Relaxed structures from a DFT study of these cases:
- the etch step (*N)SiF3 + F2(g) → *NF + SiF4(g) (F2 breaking the last Si-N back bond; once the site has reacted with 2 HF) on amorphous Si3N4 with 4.3 F and 4.3 NH per nm²
- the etch step F2(g) → F (on a further H) + F (on a further N), with the surface's N-H parted, which frees HF (the first reaction of F2 near the Si-N back bond of (*N)SiF3; once the site has reacted with 2 HF) on amorphous Si3N4 with 4.3 F and 4.3 NH per nm²

They can include metastable forms, forms that only their symmetry keeps from distorting, and reference structures, such as a clean host or a free molecule. Many lattices were held, and may come from another functional. Learned potentials proposed many of the starting structures, and made any amorphous part.

A slab (5 F, 20 H, 41 N and 30 Si atoms), relaxed in r2SCAN+rVV10 with the first 39 atoms held:
96
Lattice="10.7284 0 0 0.5929 10.8538 0 0 0 22.5" pbc="T T F"
H 2.188 4.547 6
H 5.754 2.33 6.18
H 10.494 4.26 6.169
H 3.997 7.335 6.398
H 6.981 8.052 6.418
H 3.483 2.948 6.589
H 6.258 10.457 6.727
H 5.228 4.858 6.786
Si 1.007 4.578 6.898
H 1.956 8.568 7.009
H 10.335 1.802 7.178
N 3.734 6.919 7.282
Si 5.192 1.868 7.478
N 3.711 2.662 7.536
N 8.811 6.255 7.483
H 2.967 10.382 7.474
N 5.474 0.144 7.553
H 8.732 0.884 7.606
H 11.187 8.916 7.608
N 0.959 6.191 7.706
Si 7.428 7.49 7.714
N 8.138 0.096 7.828
Si 4.791 5.75 7.882
Si 2.231 7.385 7.867
N 10.335 8.554 8.019
N 1.193 3.546 8.276
Si 10.277 6.88 8.401
N 3.258 10.443 8.433
Si 10.619 2.415 8.501
N 6.178 6.616 8.522
Si 6.696 0.455 8.708
N 6.376 2.136 8.84
Si 2.89 3.427 8.774
Si 9.291 9.658 8.783
Si 8.696 4.95 8.914
N 7.897 8.588 8.904
N 9.094 3.269 8.985
N 3.942 4.813 9.137
N 2.371 7.853 9.543
Si 2.259 0.799 9.645
N 0.538 1.16 9.601
Si 3.478 9.259 9.645
Si 7.467 3.05 9.802
N 9.791 5.971 9.786
N 7.269 4.746 9.858
N 3.091 2.261 10.003
N 4.988 8.651 10.022
Si 6.656 8.908 10.044
Si 6.439 6.197 10.202
N 9.669 10.449 10.311
N 7.116 10.528 10.347
Si 3.936 5.081 10.828
Si 10.501 0.293 10.92
N 3.399 10.559 10.87
N 7.109 7.555 11.047
Si 1.97 7.054 11.099
N 5.03 6.277 11.224
N 2.302 5.333 11.281
N 7.697 2.54 11.423
Si 10.026 5.792 11.447
Si 8.441 10.326 11.52
Si 3.67 2.45 11.635
N 4.683 3.787 11.609
Si 4.705 7.914 11.611
N 11.106 7.105 11.711
N 10.481 4.139 11.79
N 0.976 9.788 11.753
N 3.05 7.961 12.126
N 4.786 1.256 12.178
N 10.201 1.415 12.188
Si 9.318 2.869 12.196
Si 4.528 10.638 12.204
Si 1.407 4.253 12.347
N 8.967 8.875 12.422
Si 6.461 1.778 12.482
H 5 4.082 12.529
N 8.73 6.037 12.54
Si 7.929 7.518 12.513
Si 10.66 8.592 12.481
N 5.431 9.198 12.54
N 2.292 2.817 12.595
N 7.39 0.415 12.873
Si 2.187 9.308 12.885
H 10.152 0.947 13.088
H 1.857 2.082 13.143
H 8.722 5.459 13.371
N 3.235 10.602 13.412
H 5.531 9.063 13.544
F 6.278 2.759 13.725
F 8.93 3.155 13.721
F 1.288 4.987 13.768
H 7.953 10.774 13.753
F 7.05 7.529 13.85
N 0.926 8.717 13.914
H 1.047 7.958 14.573
F 3.788 10.256 14.724

A slab (9 F, 20 H, 41 N and 31 Si atoms), relaxed in r2SCAN+rVV10 with the first 39 atoms held:
101
Lattice="10.7284 0 0 0.5929 10.8538 0 0 0 25" pbc="T T F"
H 2.188 4.547 6
H 5.754 2.33 6.18
H 10.494 4.261 6.169
H 3.997 7.335 6.398
H 6.981 8.052 6.418
H 3.483 2.948 6.589
H 6.258 10.457 6.727
H 5.228 4.859 6.786
Si 1.007 4.577 6.898
H 1.956 8.568 7.009
H 10.335 1.802 7.179
N 3.734 6.919 7.282
Si 5.192 1.868 7.478
N 3.711 2.662 7.536
N 8.811 6.255 7.483
H 2.967 10.382 7.474
N 5.474 0.144 7.553
H 8.732 0.884 7.606
H 11.187 8.916 7.608
N 0.959 6.191 7.706
Si 7.428 7.49 7.714
N 8.138 0.096 7.828
Si 4.791 5.75 7.882
Si 2.231 7.385 7.867
N 10.335 8.554 8.019
N 1.193 3.546 8.275
Si 10.277 6.88 8.401
N 3.258 10.443 8.433
Si 10.619 2.415 8.501
N 6.178 6.616 8.522
Si 6.697 0.455 8.707
N 6.376 2.136 8.839
Si 2.889 3.427 8.774
Si 9.291 9.658 8.783
Si 8.696 4.95 8.914
N 7.897 8.588 8.904
N 9.094 3.269 8.985
N 3.942 4.813 9.137
N 2.371 7.853 9.543
N 0.515 1.126 9.575
Si 3.489 9.263 9.622
Si 2.232 0.778 9.666
Si 7.457 3.052 9.815
N 9.778 5.987 9.789
N 7.276 4.754 9.856
N 3.018 2.252 10.019
N 5.001 8.666 9.953
Si 6.652 8.965 9.993
Si 6.41 6.171 10.189
N 9.635 10.453 10.307
N 7.101 10.558 10.335
Si 10.455 0.3 10.898
Si 3.984 4.979 10.871
N 3.382 10.497 10.884
Si 1.944 6.983 11.026
N 6.931 7.628 11.118
N 4.999 6.262 11.174
N 2.313 5.318 11.269
N 7.685 2.556 11.432
Si 10.018 5.778 11.448
Si 4.977 7.908 11.531
Si 8.409 10.353 11.53
Si 3.687 2.496 11.623
N 4.753 3.744 11.64
N 11.114 7.088 11.699
N 0.971 9.782 11.701
N 10.473 4.134 11.778
N 3.061 7.959 12.126
N 4.718 1.247 12.207
N 10.102 1.381 12.181
Si 9.283 2.865 12.198
Si 1.4 4.243 12.339
Si 4.457 10.652 12.274
Si 10.659 8.583 12.439
N 8.972 8.867 12.364
Si 6.378 1.826 12.492
N 8.708 6.065 12.512
Si 7.919 7.547 12.523
N 2.273 2.792 12.618
N 5.373 9.227 12.556
N 7.242 0.378 12.849
H 10.77 1.303 12.946
Si 2.134 9.421 12.891
H 4.625 4.322 13.179
H 8.557 5.41 13.271
F 3.298 7.148 13.322
H 5.643 9.082 13.521
N 3.231 10.534 13.547
H 2.595 2.88 13.587
F 8.93 3.211 13.715
H 7.67 0.239 13.754
F 6.327 2.684 13.817
F 1.274 4.952 13.766
F 7.047 7.574 13.853
N 0.913 8.732 13.878
F 4.314 4.682 14.032
H 1.045 8.009 14.574
Si 2.345 0.454 15.01
F 0.925 1.145 15.012
F 3.423 1.569 15.255
F 2.961 10.32 16.229

A slab (9 F, 20 H, 41 N and 31 Si atoms), relaxed in r2SCAN+rVV10 with the first 39 atoms held:
101
Lattice="10.7284 0 0 0.5929 10.8538 0 0 0 25" pbc="T T F"
H 2.188 4.547 6
H 5.754 2.33 6.18
H 10.494 4.261 6.169
H 3.997 7.335 6.398
H 6.981 8.052 6.418
H 3.483 2.948 6.589
H 6.258 10.457 6.727
H 5.228 4.859 6.786
Si 1.007 4.577 6.898
H 1.956 8.568 7.009
H 10.335 1.802 7.179
N 3.734 6.919 7.282
Si 5.192 1.868 7.478
N 3.711 2.662 7.536
N 8.811 6.255 7.483
H 2.967 10.382 7.474
N 5.474 0.144 7.553
H 8.732 0.884 7.606
H 11.187 8.916 7.608
N 0.959 6.191 7.706
Si 7.428 7.49 7.714
N 8.138 0.096 7.828
Si 4.791 5.75 7.882
Si 2.231 7.385 7.867
N 10.335 8.554 8.019
N 1.193 3.546 8.275
Si 10.277 6.88 8.401
N 3.258 10.443 8.433
Si 10.619 2.415 8.501
N 6.178 6.616 8.522
Si 6.697 0.455 8.707
N 6.376 2.136 8.839
Si 2.889 3.427 8.774
Si 9.291 9.658 8.783
Si 8.696 4.95 8.914
N 7.897 8.588 8.904
N 9.094 3.269 8.985
N 3.942 4.813 9.137
N 2.371 7.853 9.543
N 0.535 1.156 9.604
Si 3.488 9.258 9.639
Si 2.255 0.792 9.653
Si 7.465 3.049 9.804
N 9.791 5.973 9.786
N 7.271 4.745 9.86
N 3.07 2.269 10.015
N 4.992 8.632 10.003
Si 6.658 8.91 10.049
Si 6.442 6.196 10.2
N 9.675 10.436 10.317
N 7.118 10.534 10.346
Si 3.942 5.075 10.827
Si 10.504 0.29 10.929
N 3.416 10.55 10.862
N 7.12 7.55 11.042
Si 1.973 7.061 11.099
N 5.036 6.27 11.23
N 2.305 5.337 11.281
N 7.684 2.535 11.426
Si 10.027 5.798 11.446
Si 8.442 10.33 11.524
Si 3.667 2.448 11.634
N 4.706 3.77 11.585
Si 4.706 7.909 11.597
N 11.109 7.11 11.716
N 10.478 4.142 11.782
N 0.991 9.799 11.784
N 3.055 7.969 12.128
N 4.747 1.25 12.229
N 10.172 1.411 12.185
Si 9.31 2.87 12.195
Si 4.495 10.621 12.231
Si 1.402 4.247 12.329
N 8.97 8.878 12.43
Si 6.445 1.77 12.49
H 5.04 4.069 12.498
N 8.735 6.039 12.545
Si 7.935 7.518 12.51
Si 10.664 8.598 12.49
N 5.455 9.199 12.492
N 2.275 2.798 12.578
N 7.372 0.409 12.88
Si 2.198 9.301 12.923
H 10.196 0.973 13.099
H 8.732 5.461 13.377
H 2.202 2.446 13.525
H 5.634 9.059 13.482
N 3.31 10.458 13.543
F 6.27 2.763 13.726
F 8.929 3.171 13.718
F 1.309 4.931 13.778
F 7.045 7.533 13.843
H 7.925 10.765 13.759
N 0.918 8.713 13.932
H 1.021 7.965 14.606
Si 2.978 0.06 15.13
F 4.527 0.042 15.44
F 2.49 1.539 15.404
F 2.847 9.981 16.163
F 3.453 1.037 18.119
F 4.314 10.658 18.727

A slab (9 F, 20 H, 41 N and 31 Si atoms), relaxed in r2SCAN+rVV10 with the first 39 atoms held:
101
Lattice="10.7284 0 0 0.5929 10.8538 0 0 0 25" pbc="T T F"
H 2.188 4.547 6
H 5.754 2.33 6.18
H 10.494 4.261 6.169
H 3.997 7.335 6.398
H 6.981 8.052 6.418
H 3.483 2.948 6.589
H 6.258 10.457 6.727
H 5.228 4.859 6.786
Si 1.007 4.577 6.898
H 1.956 8.568 7.009
H 10.335 1.802 7.179
N 3.734 6.919 7.282
Si 5.192 1.868 7.478
N 3.711 2.662 7.536
N 8.811 6.255 7.483
H 2.967 10.382 7.474
N 5.474 0.144 7.553
H 8.732 0.884 7.606
H 11.187 8.916 7.608
N 0.959 6.191 7.706
Si 7.428 7.49 7.714
N 8.138 0.096 7.828
Si 4.791 5.75 7.882
Si 2.231 7.385 7.867
N 10.335 8.554 8.019
N 1.193 3.546 8.275
Si 10.277 6.88 8.401
N 3.258 10.443 8.433
Si 10.619 2.415 8.501
N 6.178 6.616 8.522
Si 6.697 0.455 8.707
N 6.376 2.136 8.839
Si 2.889 3.427 8.774
Si 9.291 9.658 8.783
Si 8.696 4.95 8.914
N 7.897 8.588 8.904
N 9.094 3.269 8.985
N 3.942 4.813 9.137
N 2.371 7.853 9.543
N 0.535 1.154 9.601
Si 3.488 9.258 9.639
Si 2.255 0.792 9.653
Si 7.465 3.049 9.805
N 9.791 5.973 9.786
N 7.271 4.745 9.86
N 3.068 2.27 10.016
N 4.992 8.633 10.003
Si 6.658 8.911 10.049
Si 6.442 6.196 10.2
N 9.676 10.435 10.317
N 7.119 10.534 10.346
Si 3.942 5.075 10.827
Si 10.504 0.289 10.929
N 3.415 10.55 10.862
N 7.12 7.55 11.043
Si 1.972 7.061 11.099
N 5.036 6.27 11.23
N 2.305 5.337 11.281
N 7.683 2.536 11.426
Si 10.027 5.799 11.447
Si 8.444 10.33 11.525
Si 3.666 2.448 11.634
N 4.706 3.771 11.586
Si 4.707 7.909 11.597
N 11.109 7.11 11.715
N 10.477 4.143 11.784
N 0.991 9.8 11.786
N 3.056 7.969 12.128
N 4.746 1.25 12.229
N 10.169 1.411 12.181
Si 9.308 2.869 12.196
Si 4.495 10.621 12.231
Si 1.401 4.246 12.328
N 8.97 8.878 12.43
Si 6.445 1.769 12.491
H 5.04 4.07 12.499
N 8.735 6.04 12.546
Si 7.935 7.519 12.511
Si 10.664 8.598 12.49
N 5.455 9.199 12.493
N 2.274 2.797 12.578
N 7.369 0.407 12.88
Si 2.198 9.3 12.923
H 10.239 0.989 13.101
H 8.729 5.46 13.376
H 2.221 2.466 13.536
H 5.632 9.059 13.483
N 3.31 10.457 13.543
F 6.268 2.761 13.728
F 8.93 3.168 13.721
F 1.311 4.929 13.778
F 7.045 7.535 13.843
H 7.935 10.771 13.763
N 0.919 8.71 13.932
H 1.024 7.957 14.6
Si 2.975 0.06 15.13
F 2.485 1.537 15.409
F 4.522 0.038 15.451
F 2.84 9.976 16.16
F 3.198 0.583 18.216
F 3.901 1.703 18.68

A slab (9 F, 20 H, 41 N and 31 Si atoms), relaxed in r2SCAN+rVV10 with the first 39 atoms held:
101
Lattice="10.7284 0 0 0.5929 10.8538 0 0 0 25" pbc="T T F"
H 2.188 4.547 6
H 5.754 2.33 6.18
H 10.494 4.261 6.169
H 3.997 7.335 6.398
H 6.981 8.052 6.418
H 3.483 2.948 6.589
H 6.258 10.457 6.727
H 5.228 4.859 6.786
Si 1.007 4.577 6.898
H 1.956 8.568 7.009
H 10.335 1.802 7.179
N 3.734 6.919 7.282
Si 5.192 1.868 7.478
N 3.711 2.662 7.536
N 8.811 6.255 7.483
H 2.967 10.382 7.474
N 5.474 0.144 7.553
H 8.732 0.884 7.606
H 11.187 8.916 7.608
N 0.959 6.191 7.706
Si 7.428 7.49 7.714
N 8.138 0.096 7.828
Si 4.791 5.75 7.882
Si 2.231 7.385 7.867
N 10.335 8.554 8.019
N 1.193 3.546 8.275
Si 10.277 6.88 8.401
N 3.258 10.443 8.433
Si 10.619 2.415 8.501
N 6.178 6.616 8.522
Si 6.697 0.455 8.707
N 6.376 2.136 8.839
Si 2.889 3.427 8.774
Si 9.291 9.658 8.783
Si 8.696 4.95 8.914
N 7.897 8.588 8.904
N 9.094 3.269 8.985
N 3.942 4.813 9.137
N 2.371 7.853 9.543
N 0.53 1.142 9.593
Si 3.49 9.26 9.64
Si 2.247 0.787 9.655
Si 7.465 3.05 9.804
N 9.792 5.972 9.787
N 7.272 4.747 9.86
N 3.043 2.277 10.027
N 4.994 8.632 10.001
Si 6.658 8.915 10.049
Si 6.445 6.199 10.201
N 9.669 10.429 10.318
N 7.119 10.537 10.35
Si 3.945 5.077 10.826
Si 10.493 0.28 10.926
N 3.418 10.55 10.863
N 7.117 7.557 11.048
Si 1.972 7.058 11.09
N 5.04 6.27 11.23
N 2.305 5.337 11.268
N 7.684 2.534 11.424
Si 10.028 5.797 11.448
Si 8.442 10.321 11.534
Si 3.668 2.453 11.63
N 4.711 3.772 11.583
Si 4.712 7.91 11.595
N 11.112 7.107 11.716
N 10.482 4.141 11.79
N 0.995 9.794 11.78
N 3.06 7.957 12.119
N 4.743 1.253 12.217
N 10.127 1.391 12.179
Si 9.299 2.862 12.197
Si 1.403 4.25 12.315
Si 4.484 10.628 12.251
N 8.978 8.873 12.436
Si 6.438 1.761 12.486
H 5.057 4.07 12.492
N 8.734 6.037 12.543
Si 7.937 7.519 12.515
Si 10.668 8.596 12.493
N 5.436 9.201 12.503
N 2.285 2.803 12.609
N 7.319 0.375 12.874
Si 2.206 9.278 12.905
H 10.591 1.171 13.054
H 8.709 5.444 13.363
H 5.607 9.052 13.493
N 3.291 10.451 13.545
H 2.478 2.753 13.608
F 6.277 2.748 13.729
F 8.925 3.19 13.716
H 7.515 0.026 13.799
F 1.344 4.949 13.766
F 7.044 7.531 13.844
N 0.935 8.695 13.93
H 1.047 7.919 14.571
Si 2.372 0.385 14.981
F 0.937 1.049 14.988
F 3.412 1.557 15.187
F 1.604 3.78 15.921
F 3.039 10.314 16.248
F 1.75 3.033 17.103
